Relaxed structures from a DFT study of the gas-phase abstraction TiF4 + SiCl3 → TiF3 + SiCl3F

They can include metastable forms and fragments. Learned potentials proposed many of the starting structures.

The products' complex (3 Cl, 4 F, 1 Si and 1 Ti atoms, doublet), relaxed in ωB97X-D3(BJ):
9
pbc="F F F"
Ti -0.073 -1.56 1.083
F -0.303 -2.373 2.661
F -1.628 -0.979 0.366
F 1.346 -2.104 0.137
F 0.556 0.559 0.496
Cl 0.008 0.066 -2.329
Si 0.122 1.384 -0.833
Cl -1.615 2.288 -0.447
Cl 1.586 2.718 -1.133

The reactants' complex (3 Cl, 4 F, 1 Si and 1 Ti atoms, doublet), relaxed in ωB97X-D3(BJ):
9
pbc="F F F"
Ti -0.616 0.338 -1.624
F -0.883 1.325 -0.193
F -0.856 1.407 -2.977
F -1.796 -0.935 -1.81
F 1.024 -0.239 -1.765
Cl 0.941 -1.051 3.917
Si 0.403 -0.11 2.193
Cl 2.025 0.818 1.388
Cl -0.243 -1.553 0.871
